Relaxed structures from a DFT study of Zr on Hf's site in free-standing monolayer 1T-HfS2

They can include metastable forms and reference structures, such as a clean host or a free molecule. Learned potentials proposed many of the starting structures, and made any amorphous part.

A slab (Hf35S72Zr, charge +2), relaxed in r2SCAN+rVV10:
108
Lattice="21.7999 0 0 -10.8999 18.8793 0 0 0 19" pbc="T T F"
S 1.785 7.303 7.929
S 5.461 7.316 7.885
S 9.095 7.334 7.941
S -0.024 10.482 7.903
S 3.636 10.486 7.864
S 7.293 10.491 7.884
S 1.81 13.66 7.904
S 5.466 13.681 7.929
S 1.595 0.297 7.991
S 9.078 1.037 7.99
S 12.74 1.054 8.03
S 7.236 4.154 7.971
S 10.906 4.179 7.992
S -1.853 7.304 7.987
S 12.732 7.343 7.99
S 16.357 7.318 8.027
S -3.644 10.477 7.969
S 10.919 10.535 7.967
S 14.54 10.498 7.986
S -5.429 13.64 8.023
S -1.825 13.641 7.957
S -3.626 16.762 8.026
S 0.004 16.797 7.972
S 3.647 16.832 7.988
S 11.441 17.353 7.99
S 5.378 0.987 8.059
S 16.398 1.049 8.132
S 3.517 4.116 8.061
S 14.565 4.176 8.064
S 18.191 4.152 8.132
S 12.734 13.728 8.055
S 9.092 13.775 8.059
S -7.155 16.719 8.13
S 0.027 4.102 8.161
S 7.36 16.804 8.161
S 20.047 1.013 8.333
Hf 3.678 6.347 9.322
Hf 5.451 9.438 9.304
Hf 1.814 9.451 9.299
Hf 7.241 12.519 9.319
Hf 0.012 12.579 9.341
Hf 3.622 12.582 9.299
Hf 10.912 0.003 9.438
Hf 5.448 3.13 9.434
Hf 9.081 3.144 9.421
Hf 7.283 6.281 9.375
Hf 10.901 6.292 9.4
Hf -0.057 6.362 9.405
Hf 9.101 9.431 9.373
Hf 12.717 9.443 9.417
Hf 16.354 9.427 9.433
Hf -1.826 9.46 9.385
Hf -7.23 12.551 9.43
Hf -3.606 12.568 9.417
Hf 10.913 12.595 9.43
Hf -1.787 15.718 9.419
Hf 1.795 15.73 9.387
Hf 5.36 15.747 9.405
Hf -3.585 18.866 9.435
Hf 14.517 0.018 9.512
Hf 12.705 3.155 9.464
Hf 14.52 6.299 9.462
Hf 18.143 6.298 9.51
Hf -5.359 15.681 9.534
Hf 18.129 0.022 9.627
Hf 16.328 3.159 9.566
Hf 19.946 3.168 9.629
Hf -8.935 15.703 9.607
Hf -7.167 18.765 9.61
Hf 1.809 3.407 9.742
Hf 8.852 15.607 9.741
Zr 21.765 0.02 10.01
S 5.436 5.266 10.805
S 9.064 5.255 10.832
S 0.032 8.426 10.81
S 3.642 8.411 10.754
S 7.247 8.403 10.769
S 10.882 8.403 10.83
S -1.769 11.522 10.825
S 1.839 11.524 10.756
S 5.436 11.519 10.753
S 9.058 11.538 10.803
S 0.037 14.648 10.827
S 3.619 14.638 10.811
S 3.591 2.057 10.876
S 7.254 2.097 10.864
S 10.875 2.097 10.875
S 14.492 2.098 10.95
S 12.687 5.262 10.88
S 16.329 5.28 10.948
S -3.616 8.43 10.875
S 14.521 8.414 10.871
S -5.431 11.531 10.868
S 12.711 11.549 10.859
S -3.534 14.625 10.908
S 10.914 14.74 10.873
S -1.801 17.816 10.872
S 1.793 17.796 10.878
S -1.799 5.327 10.953
S 1.848 5.423 10.969
S -7.183 14.624 10.968
S 7.126 14.565 10.968
S -5.357 17.786 10.971
S 5.388 17.773 10.953
S 18.132 2.117 11.06
S 0.056 2.22 11.133
S 9.005 17.719 11.131
S -8.956 17.755 11.136

A slab (Hf35S72Zr, charge +2), relaxed in r2SCAN+rVV10:
108
Lattice="21.7999 0 0 -10.8999 18.8793 0 0 0 19" pbc="T T F"
S 19.93 1.08 7.894
S 1.979 1.143 7.972
S 5.612 1.154 8.046
S -0.006 4.233 7.996
S 3.704 4.251 8.04
S 1.813 7.372 8.026
S 3.618 10.498 8.037
S 12.706 13.442 8.048
S 9.07 13.546 8.043
S 5.423 13.623 8.028
S 10.899 16.594 7.973
S 7.231 16.768 7.998
S 16.356 1.044 8.052
S 9.106 1.061 8.138
S 12.723 1.054 8.097
S 7.342 4.237 8.08
S 10.928 4.194 8.119
S 14.546 4.188 8.094
S 18.173 4.193 8.051
S 9.114 7.325 8.087
S 12.732 7.319 8.12
S 16.349 7.335 8.097
S -1.837 7.364 8.053
S 5.479 7.357 8.058
S 10.902 10.403 8.082
S -3.671 10.52 8.105
S -0.031 10.514 8.058
S 7.269 10.457 8.059
S 14.534 10.463 8.14
S 1.78 13.649 8.059
S -1.875 13.669 8.115
S -0.045 16.798 8.105
S 3.605 16.788 8.054
S -5.509 13.751 8.241
S -3.763 16.775 8.24
S -7.588 16.967 8.618
Zr 21.759 0.024 9.118
Hf 1.805 3.238 9.393
Hf 8.997 15.697 9.396
Hf 3.882 0.417 9.51
Hf 16.369 3.136 9.505
Hf -1.808 3.168 9.462
Hf 5.559 3.331 9.518
Hf -3.628 6.289 9.508
Hf -0.001 6.332 9.459
Hf 7.299 6.345 9.527
Hf 3.626 6.352 9.46
Hf -1.82 9.445 9.504
Hf 9.054 9.386 9.529
Hf 1.801 9.466 9.476
Hf 5.424 9.455 9.479
Hf 10.795 12.399 9.521
Hf -0.018 12.597 9.507
Hf 3.602 12.587 9.477
Hf 7.212 12.563 9.462
Hf 12.479 15.309 9.51
Hf 1.81 15.733 9.505
Hf 5.416 15.715 9.461
Hf 3.64 18.877 9.509
Hf 7.252 18.861 9.463
Hf 7.355 0.03 9.63
Hf 10.935 0.015 9.556
Hf 12.75 3.144 9.551
Hf 9.141 3.166 9.58
Hf 10.929 6.276 9.568
Hf 14.552 6.266 9.551
Hf 12.729 9.38 9.581
Hf 16.355 9.402 9.557
Hf 14.551 12.495 9.632
Hf -3.641 12.57 9.551
Hf -1.806 15.748 9.551
Hf -5.405 15.707 9.853
S -8.734 17.629 10.385
S 0.059 1.986 10.766
S 9.21 17.836 10.767
S 18.229 2.062 10.896
S -1.778 5.214 10.909
S 1.813 5.267 10.888
S -0.001 8.397 10.921
S 3.613 8.415 10.919
S 1.801 11.546 10.928
S 5.419 11.542 10.92
S 3.627 14.682 10.922
S 7.245 14.676 10.89
S 5.496 17.813 10.91
S 10.935 2.1 11.002
S 14.577 2.079 10.959
S 7.281 2.173 10.993
S 3.645 2.277 10.979
S 12.743 5.229 10.997
S 16.389 5.216 10.959
S 5.447 5.323 10.964
S 9.088 5.269 10.99
S -3.608 8.368 10.961
S 7.237 8.408 10.966
S 10.881 8.374 10.991
S 14.549 8.359 11.003
S -5.434 11.5 11.021
S -1.823 11.542 10.961
S 9.013 11.5 10.967
S 12.659 11.487 10.996
S -7.391 14.603 11.036
S 10.751 14.585 10.981
S -0.007 14.688 10.961
S -1.776 17.836 11.02
S 1.849 17.82 10.961
S -5.441 17.979 11.035
S -3.603 14.667 11.106

A slab (Hf35S72Zr, charge +2), relaxed in r2SCAN+rVV10:
108
Lattice="21.7999 0 0 -10.8999 18.8793 0 0 0 19" pbc="T T F"
S 16.33 1.071 7.907
S 12.732 1.051 8.044
S 20.101 1.145 7.976
S 1.996 1.171 8.038
S 14.549 4.196 8.042
S 18.158 4.242 7.988
S 0.068 4.255 8.028
S -1.823 7.382 8.009
S 1.845 7.366 8.031
S 16.333 7.373 8.04
S 7.271 10.414 8.047
S -3.664 10.526 8.044
S -0.018 10.511 8.015
S 3.635 10.47 8.026
S 9.073 13.456 8.024
S 1.788 13.639 8.008
S 5.44 13.567 8.019
S -1.854 13.663 8.046
S 7.265 16.638 7.978
S -0.026 16.799 8.045
S 3.602 16.782 7.989
S 5.478 1.068 8.131
S 9.095 1.06 8.087
S 3.713 4.245 8.061
S 7.299 4.198 8.099
S 10.919 4.193 8.077
S 5.484 7.332 8.055
S 9.104 7.325 8.09
S 12.723 7.342 8.076
S 10.906 10.474 8.112
S 14.501 10.531 8.088
S -5.506 13.682 8.104
S -3.676 16.809 8.098
S 12.661 13.764 8.225
S -7.395 16.788 8.234
S 10.563 16.973 8.619
Hf 18.133 0.03 9.162
Hf -1.833 3.252 9.384
Hf -0.008 6.366 9.438
Hf 1.792 9.467 9.448
Hf 3.581 12.575 9.433
Hf 5.368 15.71 9.383
Hf 7.309 0.024 9.55
Hf 10.914 0.007 9.501
Zr 0.253 0.438 9.511
Hf 12.742 3.143 9.495
Hf 9.122 3.153 9.535
Hf 16.363 3.17 9.457
Hf 1.934 3.353 9.507
Hf -3.635 6.343 9.451
Hf 7.3 6.286 9.54
Hf 10.923 6.275 9.527
Hf 14.543 6.296 9.494
Hf 3.671 6.36 9.499
Hf 5.424 9.397 9.491
Hf 9.098 9.389 9.547
Hf 12.724 9.411 9.534
Hf -5.453 9.456 9.49
Hf -1.832 9.478 9.458
Hf 7.162 12.407 9.491
Hf -3.65 12.608 9.496
Hf -0.029 12.598 9.458
Hf 14.525 12.581 9.536
Hf 8.84 15.313 9.498
Hf -1.82 15.743 9.496
Hf 1.786 15.726 9.451
Hf -5.438 15.757 9.543
Hf 3.631 18.871 9.458
Hf 3.732 0.039 9.628
Hf 5.514 3.177 9.567
Hf 10.919 12.505 9.606
Hf -9.042 15.718 9.844
S 9.415 17.629 10.389
S 18.23 1.991 10.772
S 5.585 17.844 10.773
S 10.947 2.091 10.948
S 14.597 2.073 10.891
S 12.755 5.228 10.943
S 16.39 5.224 10.899
S -1.817 5.284 10.875
S 1.82 5.346 10.945
S -3.632 8.411 10.907
S -0.014 8.427 10.896
S 3.608 8.422 10.934
S 14.557 8.379 10.943
S 5.381 11.506 10.934
S -5.457 11.552 10.947
S -1.828 11.556 10.912
S 1.792 11.551 10.894
S -0.002 14.689 10.91
S 3.615 14.681 10.873
S 1.868 17.822 10.902
S 7.307 2.114 10.99
S 3.653 2.189 10.983
S 0.014 2.319 10.978
S 9.112 5.244 10.974
S 5.458 5.286 10.966
S 7.249 8.387 10.957
S 10.915 8.37 10.975
S 9.025 11.493 10.965
S 12.729 11.508 11
S 7.112 14.582 10.966
S 10.772 14.606 11.02
S -3.638 14.697 10.952
S -5.402 17.845 11.016
S -1.779 17.83 10.954
S -9.058 17.977 11.039
S -7.237 14.674 11.093

A slab (Hf35S72Zr, charge +2, net moment 2 μB), relaxed in r2SCAN+rVV10:
108
Lattice="21.7999 0 0 -10.8999 18.8793 0 0 0 19" pbc="T T F"
S 9.085 1.05 8.064
S 12.716 1.05 8.062
S 1.837 1.059 8.058
S 5.456 1.05 8.064
S 16.345 1.05 8.06
S 19.966 1.059 8.056
S 0.002 4.197 8.059
S 3.639 4.198 8.063
S 7.269 4.196 8.066
S 10.9 4.196 8.065
S 14.532 4.196 8.063
S 18.164 4.198 8.06
S -1.817 7.343 8.059
S 1.819 7.343 8.059
S 5.454 7.342 8.063
S 9.085 7.341 8.066
S 12.716 7.342 8.065
S 16.349 7.343 8.061
S -3.633 10.489 8.061
S 0.001 10.489 8.059
S 3.636 10.488 8.06
S 7.269 10.486 8.063
S 10.901 10.487 8.066
S 14.533 10.487 8.064
S -5.449 13.633 8.063
S -1.816 13.635 8.061
S 1.817 13.635 8.06
S 5.451 13.633 8.06
S 9.084 13.629 8.063
S 12.719 13.629 8.064
S -7.263 16.78 8.063
S -3.631 16.782 8.063
S 0 16.782 8.062
S 3.632 16.781 8.06
S 7.266 16.779 8.06
S 10.901 16.759 8.059
Hf 3.641 0 9.501
Hf 7.271 0 9.503
Hf 10.901 0 9.502
Hf 14.532 0 9.499
Hf 18.162 0 9.497
Hf 5.453 3.147 9.504
Hf 9.085 3.147 9.504
Hf 12.717 3.147 9.502
Hf 16.349 3.148 9.5
Hf -1.818 3.151 9.498
Hf 1.82 3.152 9.5
Hf -3.633 6.294 9.498
Hf 0.001 6.295 9.496
Hf 3.635 6.294 9.5
Hf 7.268 6.293 9.504
Hf 10.901 6.293 9.504
Hf 14.534 6.293 9.502
Hf -5.449 9.439 9.5
Hf -1.816 9.44 9.498
Hf 1.818 9.44 9.497
Hf 5.451 9.439 9.501
Hf 9.084 9.438 9.504
Hf 12.718 9.439 9.504
Hf -7.264 12.583 9.503
Hf -3.631 12.586 9.5
Hf 0.001 12.585 9.498
Hf 3.634 12.585 9.498
Hf 7.267 12.583 9.5
Hf 10.901 12.583 9.505
Hf -9.079 15.725 9.502
Hf -5.447 15.732 9.501
Hf -1.815 15.732 9.5
Hf 1.817 15.732 9.499
Hf 5.448 15.732 9.497
Hf 9.08 15.726 9.501
Zr -10.898 18.877 9.501
S 0 2.12 10.942
S 3.635 2.099 10.94
S 7.269 2.097 10.942
S 10.902 2.097 10.941
S 14.534 2.097 10.939
S 18.166 2.098 10.937
S -1.817 5.249 10.936
S 1.818 5.25 10.937
S 5.451 5.246 10.941
S 9.085 5.244 10.943
S 12.718 5.244 10.941
S 16.351 5.245 10.938
S -3.631 8.391 10.937
S 0.001 8.391 10.935
S 3.633 8.392 10.938
S 7.267 8.391 10.942
S 10.901 8.39 10.943
S 14.536 8.39 10.941
S -5.447 11.536 10.94
S -1.815 11.536 10.937
S 1.817 11.537 10.936
S 5.449 11.537 10.939
S 9.083 11.536 10.942
S 12.719 11.536 10.942
S -7.262 14.68 10.94
S -3.63 14.682 10.939
S 0.002 14.682 10.938
S 3.634 14.683 10.936
S 7.263 14.681 10.938
S 10.9 14.682 10.94
S -9.063 17.819 10.944
S -5.444 17.828 10.94
S -1.814 17.829 10.94
S 1.817 17.829 10.938
S 5.447 17.829 10.937
S 9.064 17.819 10.942

A slab (Hf35S72Zr), relaxed in r2SCAN+rVV10:
108
Lattice="21.7999 0 0 -10.8999 18.8793 0 0 0 19" pbc="T T F"
S 12.714 1.05 8.066
S 16.345 1.05 8.063
S 1.837 1.06 8.059
S 5.456 1.051 8.067
S 9.084 1.05 8.068
S 19.964 1.06 8.058
S 0.001 4.196 8.061
S 3.638 4.198 8.065
S 7.268 4.196 8.068
S 10.899 4.196 8.067
S 14.531 4.196 8.064
S 18.163 4.198 8.061
S -1.817 7.343 8.06
S 1.818 7.343 8.061
S 5.452 7.342 8.065
S 9.084 7.342 8.067
S 12.715 7.342 8.065
S 16.347 7.343 8.062
S -3.634 10.489 8.062
S 0 10.489 8.061
S 3.634 10.488 8.062
S 7.267 10.486 8.065
S 10.9 10.487 8.067
S 14.532 10.488 8.064
S -5.45 13.634 8.064
S -1.817 13.636 8.063
S 1.816 13.635 8.062
S 5.45 13.634 8.062
S 9.083 13.63 8.065
S 12.717 13.63 8.066
S -7.265 16.781 8.065
S -3.632 16.783 8.066
S -0.001 16.783 8.065
S 3.631 16.782 8.063
S 7.266 16.78 8.063
S 10.9 16.758 8.059
Hf 3.64 0 9.502
Hf 7.269 0.001 9.505
Hf 10.9 0 9.504
Hf 14.531 0.001 9.501
Hf 18.16 0.001 9.499
Hf 5.451 3.148 9.505
Hf 9.083 3.147 9.505
Hf 12.715 3.147 9.503
Hf 16.347 3.149 9.499
Hf -1.819 3.15 9.499
Hf 1.818 3.152 9.5
Hf -3.634 6.294 9.496
Hf 0 6.295 9.496
Hf 3.634 6.295 9.5
Hf 7.267 6.293 9.504
Hf 10.9 6.293 9.504
Hf 14.532 6.294 9.501
Hf -5.449 9.439 9.499
Hf -1.817 9.44 9.497
Hf 1.817 9.44 9.498
Hf 5.45 9.439 9.502
Hf 9.083 9.438 9.503
Hf 12.717 9.439 9.503
Hf -7.265 12.584 9.503
Hf -3.632 12.586 9.5
Hf 0 12.586 9.499
Hf 3.633 12.585 9.499
Hf 7.266 12.583 9.5
Hf 10.899 12.584 9.504
Hf -9.08 15.725 9.503
Hf -5.448 15.732 9.499
Hf -1.816 15.732 9.502
Hf 1.815 15.732 9.5
Hf 5.446 15.732 9.497
Hf 9.077 15.727 9.502
Zr -10.899 18.876 9.496
S -0.001 2.118 10.939
S 3.633 2.099 10.939
S 7.268 2.098 10.942
S 10.901 2.098 10.941
S 14.533 2.098 10.938
S 18.165 2.099 10.936
S -1.818 5.25 10.933
S 1.816 5.25 10.936
S 5.45 5.246 10.94
S 9.084 5.245 10.941
S 12.718 5.245 10.939
S 16.35 5.246 10.936
S -3.633 8.392 10.934
S 0 8.391 10.934
S 3.632 8.393 10.937
S 7.266 8.392 10.94
S 10.9 8.391 10.94
S 14.535 8.391 10.938
S -5.448 11.536 10.938
S -1.816 11.537 10.936
S 1.816 11.537 10.935
S 5.448 11.537 10.937
S 9.082 11.536 10.94
S 12.718 11.536 10.94
S -7.263 14.681 10.939
S -3.632 14.683 10.938
S 0.001 14.682 10.937
S 3.633 14.683 10.936
S 7.262 14.681 10.937
S 10.9 14.682 10.939
S -9.066 17.821 10.942
S -5.446 17.829 10.939
S -1.815 17.829 10.941
S 1.816 17.829 10.939
S 5.446 17.829 10.936
S 9.065 17.821 10.941

A slab (Hf35S72Zr, charge +1, net moment 1 μB), relaxed in r2SCAN+rVV10:
108
Lattice="21.7999 0 0 -10.8999 18.8793 0 0 0 19" pbc="T T F"
S 9.084 1.05 8.068
S 12.714 1.05 8.063
S 1.837 1.059 8.06
S 5.456 1.05 8.068
S 16.345 1.05 8.06
S 19.967 1.059 8.056
S 0.002 4.197 8.06
S 3.639 4.198 8.065
S 7.269 4.196 8.069
S 10.899 4.196 8.067
S 14.531 4.196 8.063
S 18.164 4.198 8.059
S -1.817 7.343 8.059
S 1.82 7.343 8.06
S 5.454 7.342 8.065
S 9.084 7.341 8.068
S 12.715 7.342 8.067
S 16.348 7.343 8.062
S -3.634 10.489 8.062
S 0.001 10.489 8.06
S 3.635 10.487 8.061
S 7.269 10.486 8.065
S 10.901 10.487 8.068
S 14.533 10.487 8.066
S -5.449 13.634 8.066
S -1.816 13.636 8.064
S 1.817 13.635 8.061
S 5.451 13.633 8.061
S 9.084 13.629 8.064
S 12.718 13.629 8.067
S -7.263 16.78 8.066
S -3.631 16.782 8.067
S -0.001 16.782 8.064
S 3.632 16.781 8.06
S 7.267 16.779 8.06
S 10.901 16.759 8.06
Hf 3.64 0 9.503
Hf 7.27 0 9.506
Hf 10.901 0 9.503
Hf 14.532 0 9.498
Hf 18.161 0 9.496
Hf 5.452 3.147 9.506
Hf 9.084 3.147 9.507
Hf 12.716 3.147 9.503
Hf 16.348 3.148 9.498
Hf -1.818 3.151 9.497
Hf 1.82 3.152 9.501
Hf -3.634 6.294 9.496
Hf 0.001 6.296 9.495
Hf 3.635 6.295 9.501
Hf 7.268 6.293 9.506
Hf 10.901 6.293 9.506
Hf 14.533 6.293 9.501
Hf -5.449 9.439 9.501
Hf -1.816 9.44 9.498
Hf 1.818 9.44 9.497
Hf 5.451 9.439 9.502
Hf 9.084 9.438 9.506
Hf 12.718 9.439 9.505
Hf -7.264 12.583 9.505
Hf -3.632 12.586 9.502
Hf 0.001 12.586 9.499
Hf 3.634 12.586 9.498
Hf 7.266 12.583 9.5
Hf 10.9 12.583 9.506
Hf -9.08 15.725 9.503
Hf -5.447 15.732 9.503
Hf -1.815 15.732 9.503
Hf 1.816 15.732 9.499
Hf 5.448 15.732 9.495
Hf 9.079 15.726 9.501
Zr -10.898 18.877 9.5
S -0.001 2.119 10.94
S 3.634 2.099 10.941
S 7.269 2.098 10.944
S 10.902 2.097 10.942
S 14.534 2.097 10.937
S 18.165 2.098 10.934
S -1.817 5.249 10.933
S 1.817 5.25 10.937
S 5.45 5.246 10.942
S 9.084 5.244 10.944
S 12.719 5.244 10.941
S 16.351 5.245 10.936
S -3.632 8.391 10.936
S 0.001 8.391 10.934
S 3.633 8.393 10.938
S 7.266 8.392 10.942
S 10.901 8.39 10.943
S 14.535 8.39 10.94
S -5.447 11.535 10.94
S -1.815 11.536 10.937
S 1.817 11.537 10.936
S 5.449 11.537 10.938
S 9.082 11.537 10.942
S 12.718 11.536 10.943
S -7.263 14.681 10.941
S -3.631 14.682 10.94
S 0.002 14.682 10.938
S 3.634 14.683 10.935
S 7.262 14.681 10.937
S 10.9 14.682 10.94
S -9.065 17.82 10.944
S -5.445 17.829 10.942
S -1.814 17.829 10.942
S 1.818 17.829 10.938
S 5.446 17.829 10.934
S 9.064 17.82 10.941

A slab (Hf35S72Zr, charge +2), relaxed in HSE06:
108
Lattice="21.8967 0 0 -10.9484 18.9631 0 0 0 19" pbc="T T F"
S 1.603 0.28 7.935
S 5.482 7.362 7.936
S -0.022 10.53 7.942
S 3.649 10.532 7.918
S 7.312 10.531 7.932
S 1.815 13.712 7.933
S 11.509 17.437 7.932
S 5.405 1.009 8.045
S 9.116 1.054 7.984
S 12.789 1.062 8.016
S 7.263 4.193 7.99
S 10.944 4.21 7.997
S 14.62 4.204 8.047
S -1.858 7.351 8.002
S 1.797 7.353 7.971
S 9.122 7.374 7.978
S 12.776 7.381 8.001
S 16.426 7.358 8.028
S -3.66 10.524 7.983
S 14.597 10.539 7.991
S 10.951 10.574 7.988
S -5.454 13.696 8.015
S -1.832 13.697 7.969
S 5.478 13.727 7.958
S 12.78 13.778 8.044
S -3.642 16.839 8.012
S 0.001 16.87 7.972
S 3.652 16.897 7.985
S 16.464 1.053 8.101
S 3.535 4.167 8.078
S 18.271 4.183 8.109
S 9.108 13.818 8.069
S -7.187 16.793 8.098
S 7.377 16.86 8.145
S 0.036 4.148 8.157
S 20.136 1.02 8.289
Hf 1.816 9.5 9.349
Hf 3.628 12.641 9.34
Hf 10.955 0.007 9.426
Hf 5.468 3.151 9.437
Hf 9.116 3.162 9.424
Hf 12.757 3.171 9.449
Hf 7.312 6.314 9.417
Hf 10.946 6.322 9.416
Hf -0.063 6.402 9.424
Hf 3.692 6.389 9.365
Hf -1.841 9.507 9.409
Hf 5.469 9.484 9.363
Hf 9.136 9.474 9.414
Hf 12.768 9.488 9.428
Hf 16.42 9.472 9.439
Hf -7.27 12.61 9.419
Hf -3.629 12.626 9.42
Hf 0.004 12.64 9.369
Hf 7.261 12.571 9.355
Hf 10.953 12.653 9.431
Hf -1.801 15.793 9.415
Hf 1.794 15.804 9.394
Hf 5.372 15.817 9.407
Hf -3.607 18.954 9.416
Hf 14.577 0.021 9.487
Hf 16.399 3.174 9.531
Hf 14.58 6.329 9.455
Hf 18.219 6.328 9.503
Hf -5.387 15.752 9.509
Hf 18.208 0.021 9.585
Hf 20.034 3.184 9.593
Hf -8.975 15.778 9.569
Hf -7.203 18.847 9.572
Hf 1.815 3.444 9.741
Hf 8.872 15.669 9.731
Zr 21.86 0.02 9.932
S 3.592 2.057 10.849
S 5.456 5.28 10.832
S 9.109 5.271 10.85
S 7.279 8.44 10.814
S 10.936 8.439 10.85
S 0.015 8.464 10.84
S 3.649 8.452 10.804
S -1.794 11.582 10.842
S 1.834 11.587 10.795
S 5.454 11.581 10.798
S 9.101 11.6 10.826
S 0.024 14.73 10.835
S 3.627 14.722 10.826
S 10.96 14.825 10.842
S 7.28 2.101 10.855
S 10.925 2.106 10.863
S 14.562 2.109 10.92
S -1.818 5.335 10.941
S 12.749 5.279 10.874
S 16.399 5.293 10.927
S 14.583 8.448 10.87
S -3.644 8.46 10.879
S -5.467 11.588 10.863
S 12.766 11.61 10.855
S -7.225 14.702 10.94
S -3.565 14.703 10.897
S -5.393 17.87 10.94
S -1.817 17.904 10.856
S 1.801 17.889 10.864
S 5.417 17.868 10.927
S 18.215 2.122 11.015
S 1.843 5.45 10.992
S 7.147 14.643 10.979
S 0.054 2.208 11.081
S -9.012 17.845 11.082
S 9.059 17.81 11.075

A slab (Hf35S72Zr, charge +2), relaxed in HSE06:
108
Lattice="21.8967 0 0 -10.9484 18.9631 0 0 0 19" pbc="T T F"
S 20.019 1.082 7.917
S 1.974 1.148 7.988
S 5.631 1.17 8.04
S -0.011 4.253 8.015
S 3.712 4.273 8.05
S 1.817 7.407 8.043
S 12.75 13.502 8.036
S 5.442 13.688 8.049
S 10.938 16.679 7.989
S 7.257 16.846 8.022
S 16.43 1.047 8.074
S 9.149 1.069 8.132
S 12.784 1.057 8.106
S 10.977 4.212 8.117
S 14.613 4.203 8.102
S 18.255 4.208 8.068
S 7.371 4.261 8.078
S 12.787 7.349 8.113
S -1.843 7.394 8.065
S 5.496 7.394 8.067
S 9.15 7.359 8.086
S 16.423 7.362 8.096
S 10.942 10.45 8.075
S 3.63 10.548 8.056
S 7.293 10.508 8.068
S 14.596 10.506 8.123
S -3.683 10.562 8.097
S -0.028 10.56 8.069
S 9.102 13.613 8.052
S -1.878 13.729 8.108
S 1.791 13.711 8.074
S -0.039 16.874 8.106
S 3.623 16.864 8.076
S -5.534 13.814 8.223
S -3.779 16.85 8.226
S -7.651 17.06 8.611
Zr 21.846 0.028 9.13
Hf 1.81 3.255 9.404
Hf 9.034 15.769 9.408
Hf 14.603 -0.001 9.525
Hf 3.9 0.428 9.504
Hf 16.441 3.15 9.52
Hf -1.818 3.184 9.481
Hf 5.584 3.352 9.516
Hf -3.646 6.317 9.513
Hf 14.615 6.294 9.546
Hf -0.004 6.362 9.475
Hf 3.64 6.382 9.47
Hf 7.33 6.376 9.525
Hf 9.092 9.427 9.525
Hf 16.426 9.443 9.542
Hf -1.831 9.489 9.506
Hf 1.806 9.511 9.49
Hf 5.446 9.498 9.489
Hf 10.838 12.452 9.514
Hf -3.66 12.626 9.532
Hf 3.615 12.645 9.495
Hf 7.241 12.62 9.474
Hf -0.021 12.655 9.511
Hf 12.528 15.371 9.502
Hf -1.816 15.82 9.537
Hf 1.815 15.805 9.516
Hf 5.437 15.785 9.485
Hf 7.282 18.945 9.487
Hf 7.388 0.033 9.611
Hf 10.983 0.016 9.554
Hf 9.18 3.182 9.572
Hf 12.805 3.159 9.552
Hf 10.976 6.305 9.561
Hf 12.782 9.421 9.565
Hf 14.614 12.548 9.604
Hf -5.432 15.778 9.831
S -8.755 17.696 10.374
S 0.057 1.987 10.771
S 9.258 17.921 10.774
S 18.307 2.075 10.911
S -1.791 5.242 10.919
S 1.821 5.29 10.896
S -0.008 8.439 10.928
S 3.629 8.452 10.928
S 1.801 11.6 10.936
S 5.444 11.593 10.931
S 3.637 14.748 10.937
S 7.28 14.74 10.902
S 5.516 17.895 10.929
S 10.978 2.112 10.995
S 14.635 2.093 10.966
S 7.313 2.18 10.98
S 3.667 2.29 10.977
S 16.455 5.246 10.96
S 5.475 5.348 10.963
S 9.128 5.292 10.981
S 12.796 5.257 10.989
S -3.633 8.413 10.954
S 7.272 8.444 10.965
S 10.931 8.413 10.978
S 14.61 8.402 10.986
S 9.057 11.547 10.964
S 12.719 11.539 10.975
S -5.464 11.555 10.997
S -1.843 11.599 10.953
S 10.802 14.642 10.977
S -7.425 14.668 11.007
S -0.02 14.756 10.958
S -1.793 17.916 11.005
S 1.847 17.903 10.966
S -5.469 18.058 11.01
S -3.628 14.734 11.083
